Relaxed point defects in Li2U3V2O15 (I41/amd)

Each is one defect in a periodic cell, named by the atoms that it adds and removes. Nearby atoms may have rearranged, and its site needn't be the most stable one. Unless it was free, the lattice is the bulk crystal's, which may come from another functional.

One O vacancy (Li8O59U12V8, atomic moments summing to 1.9 μB), loosely relaxed in r2SCAN:
87
Lattice="-7.3597 -7.3597 0 7.3597 -7.3597 0 -3.6799 -3.6799 12.3362" pbc="T T T"
Li 0.001 -12.887 0.744
Li 0.001 -5.523 0.76
O -1.865 -12.895 0.925
O -5.493 -5.512 0.93
O -1.859 -5.513 0.917
O 1.86 -5.526 0.92
U -3.676 -5.515 0.977
U 3.678 -5.526 0.976
O -3.678 -10.504 1.167
O -3.684 -7.893 1.167
O 3.672 -10.519 1.262
O 0.013 -9.152 1.264
O 3.676 -7.881 1.265
O -0.01 -1.893 1.261
V -3.682 -9.199 2.287
V 3.675 -9.201 2.406
O 0.002 -14.308 2.82
O -0.007 -11.454 2.822
O -0.006 -6.933 2.914
O 0.002 -4.11 2.913
U -0.013 -9.189 3.085
O -3.651 -5.54 3.083
O 3.657 -5.498 3.084
U 0.009 -1.854 3.082
O -5.094 -9.204 3.254
O -2.27 -9.195 3.253
O 5.101 -9.206 3.345
O 2.254 -9.197 3.353
V 0.001 -12.881 3.762
V 0 -5.521 3.882
O -1.32 -12.884 4.908
O 1.325 -12.878 4.905
O -7.316 -9.194 4.902
O -0.055 -9.21 4.906
O -1.3 -5.519 5.005
O 1.303 -5.523 5.003
U -3.671 -12.879 5.186
O -3.668 -11.063 5.244
O -3.684 -7.343 5.24
O 3.695 -7.337 5.234
U -3.685 -5.526 5.186
O -3.689 -3.709 5.239
Li -3.68 -9.202 5.406
Li 3.678 -9.202 5.422
U 0.003 -12.88 6.904
Li -7.348 -9.213 6.917
Li -0.028 -9.184 6.921
O 0.004 -14.709 7.048
O -7.363 -11.066 7.104
O 0.003 -11.051 7.058
O 0.007 -7.33 7.102
U 0.003 -5.518 7.152
O -4.966 -12.877 7.344
O -2.388 -5.524 7.348
O -2.328 -12.882 7.395
O -3.679 -9.199 7.43
O 3.679 -9.199 7.43
O -5.025 -5.524 7.387
V -3.669 -12.88 8.473
V -3.687 -5.522 8.473
O -8.773 -9.184 9.061
O -5.944 -9.187 9.062
O -1.413 -9.208 9.058
O 1.416 -9.213 9.067
O 0.003 -5.52 9.248
U -3.678 -9.2 9.251
U 3.68 -9.2 9.251
O -3.676 -14.296 9.44
O -3.671 -11.465 9.44
O -3.688 -6.934 9.444
O -3.688 -4.105 9.435
V -7.359 -9.185 10.027
V 0 -9.21 10.028
O -3.675 -16.562 11.073
O -0.005 -10.551 11.114
O -3.677 -9.202 11.072
O -7.358 -7.846 11.114
O -7.36 -10.487 11.151
O -0.001 -7.908 11.151
U -7.361 -12.877 11.352
O -5.55 -12.877 11.405
O -1.832 -12.879 11.438
O -1.813 -5.513 11.4
O 1.825 -12.874 11.451
Li -3.696 -12.861 11.586
U -0.004 -12.877 11.594
Li -3.665 -5.552 11.582

One O vacancy (Li8O59U12V8, charge +1, atomic moments summing to 1 μB), loosely relaxed in r2SCAN:
87
Lattice="-7.3597 -7.3597 0 7.3597 -7.3597 0 -3.6799 -3.6799 12.3362" pbc="T T T"
Li -0.021 -4.978 0.673
O -5.475 -5.483 0.792
U -3.656 -5.5 0.779
Li -0.019 -12.445 0.855
O -1.839 -5.499 0.885
O 1.827 -5.36 0.937
O -1.904 -12.795 1.031
O 3.734 -10.416 1.049
U 3.643 -5.347 1.044
O -3.655 -10.417 1.192
O -0.104 -9.122 1.235
O -3.649 -7.801 1.207
O -0.061 -1.765 1.243
V -3.685 -9.104 2.325
O -0.051 -11.475 2.769
V 3.658 -10.325 2.799
O 0.021 -4.1 2.811
O -0.044 -14.291 2.98
U -0.029 -9.197 3.049
O 0.023 -6.95 2.996
O -3.708 -4.782 2.995
O 2.228 -9.467 3.092
O 3.603 -5.548 3.113
U -0.035 -1.834 3.06
O 5.052 -9.438 3.233
O -5.13 -9.119 3.212
O -2.315 -9.13 3.366
V -0.04 -12.825 3.846
V -0.008 -5.475 3.852
O 1.29 -12.743 4.937
O 0.063 -9.27 4.863
O -7.393 -9.243 4.88
O -1.352 -5.407 4.926
O -1.333 -12.787 4.983
O 1.264 -5.451 5.014
O -3.702 -7.15 5.117
U -3.712 -12.833 5.235
O -3.725 -11.018 5.226
O 3.665 -10.826 5.226
U -3.712 -5.329 5.236
Li -3.3 -9.098 5.319
O 3.691 -7.293 5.311
Li 4.193 -9.061 5.677
Li -6.887 -9.172 6.901
Li 0.356 -9.174 6.878
O 0.013 -14.642 7.023
U -0.03 -12.823 7.116
O -7.377 -11.035 7.105
O -0.07 -11.009 7.094
O -0.056 -7.315 7.055
U -0.038 -5.491 7.135
O -5.002 -5.385 7.339
O -2.416 -5.383 7.321
O -2.411 -12.85 7.368
O -5.018 -12.85 7.372
O -3.568 -9.251 7.387
O 3.574 -9.262 7.534
V -3.714 -12.892 8.494
V -3.701 -5.477 8.47
O -5.993 -9.238 8.842
O -8.847 -9.253 9.1
O -0.013 -12.831 9.223
O 1.342 -9.383 9.196
U -3.71 -9.227 9.202
O -0.057 -5.548 9.242
O -1.465 -9.401 9.287
O -3.676 -6.975 9.264
O -3.725 -14.34 9.401
U 3.61 -9.231 9.353
O -3.72 -11.504 9.513
O -3.687 -4.151 9.579
V -7.354 -9.264 9.903
V -0.039 -9.375 10.206
O -3.834 -9.131 11.014
O -7.294 -7.932 11.009
O -7.288 -10.544 11.059
O -3.764 -16.552 11.17
O -0.017 -7.971 11.214
U 0.011 -13 11.304
U -7.37 -12.898 11.338
O -5.528 -5.596 11.347
O -1.81 -12.992 11.395
O -5.558 -12.938 11.365
O -1.824 -5.51 11.446
Li -3.681 -12.55 11.527
O -0.012 -10.574 11.486
Li -3.695 -5.025 11.53

One O vacancy (Li8O59U12V8, charge +2), loosely relaxed in r2SCAN:
87
Lattice="-7.3597 -7.3597 0 7.3597 -7.3597 0 -3.6799 -3.6799 12.3362" pbc="T T T"
Li -0.012 -5.083 0.638
O -5.454 -5.484 0.799
U -3.649 -5.505 0.794
Li -0.014 -12.533 0.889
O -1.849 -5.521 0.891
O 1.828 -5.324 0.946
O -1.905 -12.795 1.027
U 3.643 -5.331 1.039
O 3.756 -10.473 1.088
O -3.637 -10.388 1.179
O -0.137 -9.181 1.232
O -3.652 -7.765 1.23
O -0.078 -1.751 1.247
V -3.684 -9.094 2.325
O -0.038 -11.478 2.788
V 3.663 -10.336 2.83
O -0.007 -4.094 2.824
O -0.014 -14.28 2.961
U -0.04 -9.199 3.043
O -0.006 -6.951 2.957
O -3.712 -4.819 3.015
O 2.244 -9.471 3.091
O 3.609 -5.518 3.105
U -0.037 -1.827 3.059
O -5.131 -9.128 3.206
O 5.032 -9.428 3.262
O -2.329 -9.124 3.386
V -0.035 -5.485 3.837
V -0.019 -12.831 3.854
O 1.33 -12.746 4.935
O 0.063 -9.251 4.855
O -7.391 -9.223 4.878
O -1.398 -5.42 4.901
O -1.312 -12.807 4.986
O 1.235 -5.47 4.997
O -3.708 -7.129 5.139
U -3.718 -12.854 5.224
O 3.653 -10.832 5.189
U -3.711 -5.325 5.249
O -3.726 -11.04 5.257
Li -3.257 -9.126 5.309
O 3.682 -7.314 5.26
Li 4.23 -9.055 5.681
Li -6.844 -9.17 6.896
Li 0.346 -9.17 6.878
O 0.036 -14.639 7.037
U -0.042 -12.824 7.127
O -7.362 -11.036 7.083
O -0.091 -11.015 7.096
O -0.087 -7.311 7.052
U -0.035 -5.491 7.124
O -5 -5.353 7.318
O -2.434 -5.344 7.276
O -5.022 -12.901 7.358
O -2.412 -12.9 7.355
O -3.569 -9.193 7.363
O 3.594 -9.212 7.54
V -3.717 -12.894 8.481
V -3.699 -5.441 8.457
O -5.998 -9.221 8.846
O -8.832 -9.213 9.114
O -0.015 -12.839 9.246
O 1.355 -9.369 9.199
U -3.698 -9.202 9.179
O -0.092 -5.524 9.233
O -1.453 -9.38 9.267
O -3.667 -6.933 9.252
U -3.744 -16.551 9.363
O -3.716 -11.466 9.42
O -3.718 -14.289 9.487
O -3.678 -4.118 9.561
V -7.344 -9.238 9.915
V -0.036 -9.362 10.198
O -3.836 -9.122 10.988
O -7.297 -10.507 11.092
O -7.273 -7.932 11.061
O -3.747 -16.539 11.18
O -0.019 -7.959 11.208
U 0.025 -12.976 11.315
U -7.385 -12.89 11.324
O -5.576 -12.924 11.327
O -5.521 -5.562 11.345
O -1.788 -13.004 11.435
Li -3.689 -12.905 11.497
O -0.02 -10.568 11.476
O -1.832 -5.49 11.456
Li -3.69 -5.007 11.547

One O vacancy (Li8O59U12V8, charge +2), loosely relaxed in HSE06:
87
Lattice="-7.3597 -7.3597 0 7.3597 -7.3597 0 -3.6799 -3.6799 12.3362" pbc="T T T"
Li 0.007 -5.103 0.657
O -5.421 -5.459 0.779
U -3.64 -5.499 0.777
O -1.864 -5.513 0.847
Li -0.013 -12.516 0.885
O -1.913 -12.765 1.018
O 3.787 -10.389 1.024
O 1.862 -5.352 0.952
U 3.655 -5.319 1.044
O -3.642 -10.372 1.169
O -3.652 -7.749 1.243
O -0.108 -9.165 1.26
O -0.103 -1.789 1.275
V -3.683 -9.09 2.311
V 3.675 -10.286 2.73
O -0.031 -11.5 2.798
O -0.022 -4.127 2.842
O -0.008 -14.293 2.974
U -0.029 -9.207 3.048
O -0.021 -6.954 3
O -3.699 -4.699 3.007
O 2.25 -9.488 3.087
O 3.625 -5.564 3.09
U -0.042 -1.852 3.064
O -5.12 -9.133 3.178
O 5.026 -9.455 3.312
O -2.333 -9.132 3.356
V -0.021 -12.848 3.85
V -0.042 -5.497 3.866
O 0.058 -9.258 4.837
O 1.303 -12.765 4.943
O -7.355 -9.248 4.855
O -1.384 -5.435 4.937
O -1.313 -12.819 4.965
O 1.232 -5.475 5.001
O -3.72 -7.118 5.126
U -3.725 -12.87 5.206
O -3.732 -11.077 5.221
Li -3.311 -9.157 5.305
O 3.663 -7.306 5.267
U -3.716 -5.343 5.29
O 3.642 -10.916 5.433
Li 4.148 -9.059 5.714
Li -6.908 -9.186 6.924
Li 0.285 -9.177 6.891
O 0.013 -14.63 7.022
U -0.042 -12.836 7.095
O -7.371 -11.069 7.095
O -0.07 -11.045 7.069
O -0.072 -7.302 7.083
U -0.034 -5.501 7.137
O -2.422 -12.892 7.331
O -4.991 -5.415 7.332
O -2.44 -5.404 7.313
O -5.013 -12.892 7.356
O -3.562 -9.206 7.401
O 3.611 -9.156 7.571
V -3.709 -12.888 8.458
V -3.706 -5.465 8.474
O -6.001 -9.216 8.875
O -8.819 -9.217 9.142
O -0.029 -12.839 9.206
O 1.348 -9.336 9.203
U -3.693 -9.207 9.193
O -0.071 -5.517 9.24
O -1.439 -9.362 9.281
O -3.671 -6.934 9.288
U -3.74 -16.533 9.365
O -3.703 -14.277 9.449
O -3.708 -11.475 9.407
O -3.687 -4.121 9.531
V -7.341 -9.233 9.931
V -0.028 -9.331 10.197
O -3.813 -9.142 10.98
O -7.287 -10.49 11.106
O -7.276 -7.94 11.069
O -3.75 -16.52 11.157
O -0.019 -7.944 11.199
U -7.373 -12.88 11.318
O -5.583 -12.916 11.332
U 0.018 -12.944 11.257
O 1.811 -12.896 11.288
O -1.774 -12.952 11.381
O -1.805 -5.483 11.436
Li -3.686 -12.784 11.476
O 0.002 -10.54 11.464
Li -3.685 -5.079 11.51

One O vacancy (Li8O59U12V8, charge +1, atomic moments summing to 1 μB), loosely relaxed in HSE06:
87
Lattice="-7.3597 -7.3597 0 7.3597 -7.3597 0 -3.6799 -3.6799 12.3362" pbc="T T T"
Li -0.011 -5.006 0.682
Li -0.006 -12.456 0.849
O -5.445 -5.489 0.758
U -3.654 -5.492 0.791
O -1.867 -5.526 0.848
O -1.909 -12.794 1.046
O 1.861 -5.365 0.958
O 3.745 -10.511 1.068
U 3.657 -5.342 1.066
O -3.641 -10.401 1.178
O -0.124 -9.116 1.248
O -3.653 -7.793 1.21
O -0.025 -1.742 1.246
V -3.676 -9.102 2.308
O -0.038 -11.47 2.81
V 3.67 -10.329 2.844
O 0.003 -4.099 2.823
O -3.711 -4.834 2.921
O -0.015 -14.277 3.014
O 2.265 -9.434 2.983
U -0.017 -9.185 3.039
O 0.011 -6.938 3.016
U -0.032 -1.822 3.04
O 5.043 -9.387 3.103
O 3.617 -5.558 3.112
O -5.118 -9.143 3.176
O -2.308 -9.136 3.33
V -0.047 -12.819 3.876
V 0.001 -5.467 3.864
O 0.115 -9.252 4.829
O -7.42 -9.236 4.839
O -1.315 -5.402 4.94
O -1.338 -12.793 4.994
O 1.251 -12.731 4.973
O 3.657 -10.755 4.962
O 1.271 -5.442 5.007
U -3.711 -12.836 5.231
O -3.716 -11.039 5.22
O -3.712 -7.145 5.151
U -3.71 -5.313 5.187
O 3.677 -7.278 5.323
Li -3.345 -9.061 5.351
Li 4.099 -9.088 5.719
Li -6.908 -9.165 6.872
Li 0.357 -9.169 6.861
O 0.02 -14.609 7.063
U -0.032 -12.813 7.139
O -7.369 -11.056 7.1
O -0.079 -11.021 7.109
O -0.059 -7.293 7.061
U -0.039 -5.49 7.129
O -2.416 -5.336 7.333
O -5.009 -12.843 7.37
O -2.42 -12.848 7.37
O -3.568 -9.284 7.427
O -5.014 -5.346 7.368
O 3.571 -9.315 7.553
V -3.701 -5.463 8.448
V -3.716 -12.891 8.483
O -6.006 -9.244 8.872
O -8.841 -9.255 9.128
O 1.331 -9.38 9.215
U -3.709 -9.226 9.216
O -3.677 -6.972 9.214
O -0.045 -5.542 9.239
O -0.041 -12.832 9.263
O -1.457 -9.405 9.338
O -3.724 -14.348 9.356
U 3.605 -9.246 9.353
O -3.717 -11.516 9.503
O -3.692 -4.154 9.574
V -7.357 -9.27 9.917
V -0.033 -9.383 10.228
O -3.826 -9.12 11.005
O -7.293 -7.963 11.033
O -3.764 -16.535 11.149
O -7.292 -10.531 11.073
O -0.004 -7.986 11.217
U 0.009 -13.01 11.328
U -7.364 -12.908 11.323
O -5.572 -12.944 11.343
O -1.788 -13.001 11.438
O -5.555 -5.612 11.353
O -1.797 -5.527 11.42
Li -3.684 -12.566 11.527
O 0.005 -10.581 11.504
Li -3.686 -5.052 11.512

One O vacancy (Li8O59U12V8), loosely relaxed in HSE06:
87
Lattice="-7.3597 -7.3597 0 7.3597 -7.3597 0 -3.6799 -3.6799 12.3362" pbc="T T T"
Li -0.001 -5.26 0.807
O -1.904 -12.92 0.904
Li -0.014 -12.586 0.888
O 1.875 -5.561 0.89
U 3.666 -5.553 0.947
O -1.881 -5.573 0.998
O -5.474 -5.546 0.996
O -3.695 -10.498 1.139
O 3.67 -7.903 1.066
U -3.678 -5.584 1.053
O -0.126 -9.435 1.221
O -3.693 -7.903 1.225
O 0.123 -2.066 1.223
V -3.688 -9.253 2.298
V 3.678 -9.139 2.28
O -0.072 -11.704 2.814
O 0.073 -4.335 2.82
O 2.169 -9.614 2.942
O -0.015 -14.49 3.019
U -0.017 -9.409 3.021
O 0.013 -7.127 3.032
O -2.174 -2.214 2.986
U 0.016 -2.049 3.023
O -3.699 -12.844 3.073
O -3.68 -5.377 3.118
O -5.069 -9.293 3.288
O -2.293 -9.302 3.257
V -0.012 -13.034 3.879
V 0.013 -5.666 3.883
O -7.433 -9.412 4.829
O 0.074 -9.411 4.824
O -1.303 -12.959 4.998
O 1.294 -12.914 4.983
O 1.3 -5.584 5.008
O -1.291 -5.53 4.989
O 3.675 -7.369 5.116
U -3.685 -12.922 5.161
O -3.664 -7.276 5.175
U -3.676 -5.479 5.219
O -3.684 -11.127 5.314
Li -3.737 -9.195 5.37
O -3.682 -3.687 5.367
Li 3.802 -9.185 5.598
Li -7.311 -9.222 6.808
Li 0.013 -9.223 6.841
O -7.334 -7.347 7.032
O -0.026 -7.317 7.049
U -0.005 -12.908 7.133
O -0.041 -11.109 7.138
U 0 -5.52 7.149
O -7.335 -11.078 7.155
O -4.981 -12.913 7.347
O -2.389 -12.93 7.347
O -4.975 -5.488 7.36
O -2.386 -5.486 7.358
O -3.75 -9.003 7.454
O 3.75 -8.979 7.534
V -3.685 -12.798 8.447
V -3.68 -5.402 8.47
O -1.424 -9.079 9.048
O 1.42 -9.076 9.073
O 0.005 -12.949 9.223
O -5.96 -8.986 9.226
O 0.006 -5.53 9.244
U -3.683 -16.39 9.332
O -3.684 -11.306 9.251
O -8.773 -8.982 9.271
U -3.686 -9.043 9.253
O -3.668 -3.938 9.325
O -3.673 -6.755 9.515
O -3.699 -14.114 9.55
V -0.011 -9.091 9.999
V -7.353 -9.016 10.192
O -3.728 -16.395 11.128
O -0.012 -10.422 11.068
O -3.653 -9.059 11.052
O -0.018 -7.834 11.143
O -7.35 -10.393 11.204
U -7.361 -12.813 11.342
U 0.002 -12.76 11.317
O -5.571 -12.798 11.387
O -1.8 -12.793 11.387
O 1.804 -12.771 11.386
O -7.343 -7.803 11.433
O -1.791 -5.424 11.372
Li -3.682 -13.146 11.492
Li -3.678 -5.743 11.499

Cr in place of one V atom (CrLi8O60U12V7, charge +1), loosely relaxed in r2SCAN:
88
Lattice="-7.3597 -7.3597 0 7.3597 -7.3597 0 -3.6799 -3.6799 12.3362" pbc="T T T"
Li 0.003 -12.878 0.71
Li 0.003 -5.521 0.742
O -1.867 -5.524 0.935
O 1.873 -5.521 0.934
O -1.852 -12.881 0.956
O -5.502 -5.52 0.955
U -3.681 -5.522 0.976
U 3.687 -5.519 0.975
O -3.685 -10.503 1.192
O 3.683 -10.501 1.197
O -3.677 -7.898 1.194
O 3.679 -7.899 1.198
O -0.002 -9.235 1.283
O -0.002 -1.811 1.284
V -3.68 -9.201 2.306
V 3.68 -9.201 2.313
O -0.002 -14.226 2.938
O 0.011 -11.548 2.929
O 0 -6.935 2.884
O 0.001 -4.112 2.882
O -3.672 -12.877 3.088
U -0.002 -9.163 3.099
O -3.686 -5.521 3.089
U 0.001 -1.883 3.1
O -5.111 -9.191 3.265
O -2.248 -9.214 3.264
O 2.247 -9.21 3.268
O 5.11 -9.193 3.271
Cr 0.003 -12.883 3.874
V 0.001 -5.523 3.855
O -1.276 -12.873 4.915
O 1.279 -12.886 4.919
O -7.357 -9.231 4.917
O -0.002 -9.174 4.915
O -1.296 -5.521 4.977
O 1.298 -5.522 4.977
U -3.727 -12.881 5.184
O -3.703 -11.067 5.225
O -3.652 -7.338 5.223
O 3.664 -7.336 5.219
U -3.631 -5.523 5.185
O -3.662 -3.709 5.223
Li -3.681 -9.202 5.418
Li 3.683 -9.202 5.408
Li -0.002 -9.194 6.95
Li -7.36 -9.203 6.95
O -0.001 -14.69 7.088
O -7.364 -11.065 7.105
O -0.002 -11.066 7.089
O 0.001 -7.331 7.102
U 0 -12.878 7.181
U -0.001 -5.518 7.16
O -4.974 -12.879 7.332
O -2.366 -12.878 7.296
O -4.994 -5.521 7.298
O -2.386 -5.521 7.333
O -3.679 -9.201 7.428
O 3.681 -9.201 7.415
V -3.659 -12.879 8.447
V -3.701 -5.521 8.448
O -8.771 -9.197 9.071
O -5.948 -9.198 9.079
O -1.409 -9.201 9.077
O 1.414 -9.201 9.071
U -3.679 -9.2 9.249
U 3.681 -9.201 9.234
O -0.001 -12.88 9.253
O 0 -5.521 9.256
O -3.657 -14.289 9.413
O -3.658 -11.473 9.417
O -3.702 -6.928 9.417
O -3.702 -4.112 9.414
V -7.362 -9.197 10.044
V 0.004 -9.201 10.043
O -3.677 -16.56 11.056
O -3.678 -9.201 11.069
O -7.366 -10.499 11.171
O 0.008 -10.506 11.17
O -7.366 -7.892 11.171
O 0.008 -7.899 11.17
U -7.362 -12.878 11.361
O -5.547 -12.878 11.412
O -1.814 -12.873 11.425
U -0.002 -12.878 11.378
O 1.811 -12.881 11.424
O -1.817 -5.516 11.412
Li -3.682 -12.881 11.577
Li -3.681 -5.517 11.579

Cr in place of one V atom (CrLi8O60U12V7, charge -1, atomic moments summing to 1.8 μB), loosely relaxed in r2SCAN:
88
Lattice="-7.3597 -7.3597 0 7.3597 -7.3597 0 -3.6799 -3.6799 12.3362" pbc="T T T"
Li 0.003 -12.874 0.774
Li 0.003 -5.519 0.774
O -1.857 -12.882 0.919
O -5.496 -5.521 0.921
O -1.861 -5.526 0.92
O 1.867 -5.522 0.921
U -3.678 -5.52 0.977
U 3.685 -5.523 0.976
O -3.679 -10.504 1.166
O 3.68 -10.506 1.158
O -3.68 -7.898 1.167
O 3.684 -7.895 1.159
O -0.005 -9.221 1.253
O -0.001 -1.821 1.255
V -3.68 -9.202 2.298
V 3.681 -9.201 2.285
O -0.002 -14.328 2.929
O 0.001 -11.434 2.925
O 0 -6.939 2.91
O 0.001 -4.105 2.908
U -7.362 -9.161 3.086
U 0.002 -9.242 3.084
O -3.683 -5.52 3.067
O 3.687 -5.52 3.067
O -5.081 -9.205 3.27
O -2.279 -9.2 3.272
O 2.278 -9.197 3.257
O 5.081 -9.206 3.262
Cr 0.001 -12.88 3.858
V 0.001 -5.522 3.874
O -7.364 -9.21 4.915
O 0.007 -9.195 4.913
O -1.3 -12.879 5.039
O 1.302 -12.881 5.037
O -1.31 -5.521 4.994
O 1.312 -5.521 4.993
U -3.614 -12.882 5.189
O -3.655 -11.064 5.241
O 3.651 -11.064 5.238
O -3.704 -7.341 5.237
O 3.715 -7.341 5.237
U -3.745 -5.523 5.189
Li -3.681 -9.202 5.402
Li 3.686 -9.203 5.399
Li -7.362 -9.196 6.919
Li 0.001 -9.202 6.919
O -0.001 -14.7 7.097
U -0.002 -12.878 7.092
O -7.363 -11.061 7.105
O -0.005 -11.057 7.101
O -0.001 -7.337 7.1
U -0.001 -5.519 7.135
O -4.993 -12.881 7.356
O -2.385 -12.88 7.374
O -3.679 -9.201 7.431
O 3.682 -9.201 7.429
O -4.976 -5.52 7.374
O -2.368 -5.519 7.356
V -3.695 -12.88 8.478
V -3.667 -5.52 8.477
O -8.776 -9.204 9.063
O -5.941 -9.204 9.066
O -1.416 -9.194 9.065
O 1.419 -9.194 9.063
O -0.001 -12.882 9.251
U -3.678 -9.201 9.256
U 3.681 -9.2 9.253
O -0.001 -5.522 9.25
O -3.694 -14.301 9.442
O -3.695 -11.459 9.44
O -3.666 -6.943 9.439
O -3.667 -4.099 9.441
V -7.359 -9.204 10.028
V 0.002 -9.195 10.028
O -3.676 -16.56 11.077
O -7.361 -10.509 11.146
O 0.004 -10.498 11.144
O -3.677 -9.2 11.079
O -7.362 -7.902 11.145
O 0.003 -7.891 11.146
U -0.001 -12.879 11.329
U -7.361 -12.879 11.356
O -5.544 -12.877 11.398
O -1.822 -12.873 11.384
O 1.819 -12.884 11.382
O -1.819 -5.518 11.4
Li -3.68 -12.891 11.584
Li -3.683 -5.507 11.586

Cr in place of one V atom (CrLi8O60U12V7, atomic moments summing to 0.9 μB), loosely relaxed in r2SCAN:
88
Lattice="-7.3597 -7.3597 0 7.3597 -7.3597 0 -3.6799 -3.6799 12.3362" pbc="T T T"
Li 0.003 -12.874 0.725
Li 0.003 -5.52 0.758
O -1.854 -12.882 0.937
O -5.499 -5.521 0.937
O -1.865 -5.525 0.926
O 1.871 -5.522 0.926
U -3.682 -5.521 0.977
U 3.688 -5.522 0.977
O -3.681 -10.504 1.178
O 3.68 -10.505 1.173
O -3.68 -7.898 1.18
O 3.682 -7.896 1.174
O -0.002 -9.24 1.268
O -0.002 -1.803 1.27
V -3.68 -9.201 2.301
V 3.68 -9.201 2.293
O -0.002 -14.259 2.94
O 0.004 -11.505 2.935
O 0 -6.944 2.898
O 0.001 -4.1 2.896
O -3.675 -12.878 3.081
U -7.361 -9.179 3.092
U 0 -9.224 3.091
O -3.682 -5.52 3.082
O -5.096 -9.197 3.267
O -2.265 -9.207 3.267
O 2.264 -9.204 3.259
O 5.094 -9.199 3.262
Cr 0.001 -12.881 3.906
V 0.001 -5.522 3.859
O -7.361 -9.219 4.915
O 0.002 -9.186 4.914
O -1.29 -12.877 5.005
O 1.291 -12.881 5.005
O -1.303 -5.521 4.981
O 1.304 -5.522 4.981
U -3.673 -12.882 5.186
O -3.678 -11.066 5.233
O -3.68 -7.339 5.23
O 3.691 -7.337 5.227
U -3.685 -5.524 5.187
O -3.686 -3.708 5.23
Li -3.681 -9.202 5.418
Li 3.685 -9.202 5.405
Li -7.362 -9.2 6.941
Li 0 -9.198 6.94
O -0.001 -14.693 7.092
U -0.001 -12.878 7.135
O -7.364 -11.062 7.103
O -0.003 -11.063 7.095
O 0.001 -7.335 7.1
U -0.001 -5.519 7.143
O -4.986 -12.88 7.343
O -2.379 -12.878 7.337
O -4.982 -5.522 7.338
O -2.375 -5.521 7.343
O -3.679 -9.201 7.431
O 3.682 -9.202 7.417
V -3.681 -12.88 8.461
V -3.68 -5.522 8.461
O -8.773 -9.201 9.061
O -5.944 -9.201 9.071
O -1.412 -9.198 9.07
O 1.416 -9.198 9.061
O -0.001 -12.881 9.247
U 3.681 -9.201 9.239
U -3.678 -9.201 9.254
O 0 -5.522 9.252
O -3.68 -14.297 9.425
O -3.68 -11.465 9.429
O -3.68 -6.936 9.429
O -3.68 -4.105 9.425
V -7.361 -9.201 10.034
V 0.005 -9.198 10.033
O -3.677 -16.56 11.06
O -3.677 -9.201 11.077
O -7.365 -10.503 11.157
O 0.008 -10.502 11.154
O -7.365 -7.898 11.155
O 0.007 -7.896 11.157
U -0.001 -12.879 11.35
U -7.361 -12.879 11.359
O -5.545 -12.877 11.405
O -1.817 -12.872 11.399
O 1.815 -12.883 11.398
O -1.818 -5.518 11.405
Li -3.681 -12.884 11.576
Li -3.682 -5.514 11.578

Cr in place of one V atom (CrLi8O60U12V7, charge +1), loosely relaxed in HSE06:
88
Lattice="-7.3597 -7.3597 0 7.3597 -7.3597 0 -3.6799 -3.6799 12.3362" pbc="T T T"
Li 0.002 -12.876 0.693
Li 0.002 -5.52 0.735
O -1.889 -5.529 0.934
O 1.893 -5.517 0.935
O -1.871 -12.886 0.955
O -5.485 -5.516 0.956
U -3.686 -5.522 0.979
U 3.689 -5.52 0.979
O -3.683 -10.496 1.191
O 3.686 -10.495 1.195
O -3.679 -7.906 1.192
O 3.675 -7.908 1.196
O -0.002 -9.231 1.31
O -0.003 -1.819 1.31
V -3.68 -9.202 2.293
V 3.681 -9.202 2.3
O 0 -6.927 2.908
O 0 -4.12 2.906
O 0 -14.215 2.97
O 0.008 -11.556 2.961
O -3.675 -12.879 3.088
U -0.001 -9.155 3.099
O -3.683 -5.522 3.089
U 0.001 -1.892 3.099
O -5.105 -9.19 3.241
O -2.254 -9.213 3.24
O 2.255 -9.211 3.245
O 5.106 -9.192 3.248
Cr 0.003 -12.882 3.892
V 0.001 -5.523 3.871
O -1.268 -12.872 4.914
O 1.273 -12.884 4.916
O -7.354 -9.241 4.892
O -0.001 -9.16 4.891
O -1.289 -5.518 4.981
O 1.292 -5.523 4.979
U -3.732 -12.88 5.18
O -3.713 -11.085 5.222
O -3.643 -7.318 5.222
O 3.664 -7.316 5.219
U -3.625 -5.523 5.181
O -3.659 -3.728 5.22
Li -3.682 -9.201 5.426
Li 3.683 -9.202 5.415
Li -7.359 -9.205 6.951
Li -0.002 -9.193 6.951
O 0.003 -14.672 7.095
O -7.368 -11.086 7.109
O -0.006 -11.085 7.095
O 0.005 -7.313 7.109
U -0.001 -12.879 7.184
U -0.001 -5.52 7.159
O -4.97 -12.877 7.33
O -2.374 -12.881 7.287
O -4.987 -5.519 7.29
O -2.392 -5.525 7.329
O 3.678 -9.204 7.439
O -3.682 -9.203 7.454
V -3.66 -12.877 8.429
V -3.7 -5.522 8.431
O -8.767 -9.198 9.095
O -5.956 -9.199 9.106
O -1.405 -9.201 9.105
O 1.407 -9.202 9.096
U -3.68 -9.2 9.248
U 3.681 -9.2 9.234
O -0.001 -12.88 9.253
O 0 -5.52 9.256
O -3.655 -14.281 9.383
O -3.657 -11.476 9.388
O -3.701 -6.922 9.389
O -3.703 -4.118 9.385
V -7.365 -9.197 10.059
V 0.004 -9.201 10.059
O -3.677 -16.557 11.027
O -3.676 -9.198 11.043
O -7.365 -10.492 11.175
O 0.012 -10.499 11.175
O -7.37 -7.898 11.173
O 0.007 -7.906 11.174
U -7.36 -12.878 11.36
O -5.565 -12.881 11.408
O -1.793 -12.867 11.423
U 0 -12.878 11.381
O 1.793 -12.887 11.421
O -1.796 -5.514 11.41
Li -3.681 -12.88 11.578
Li -3.68 -5.52 11.58
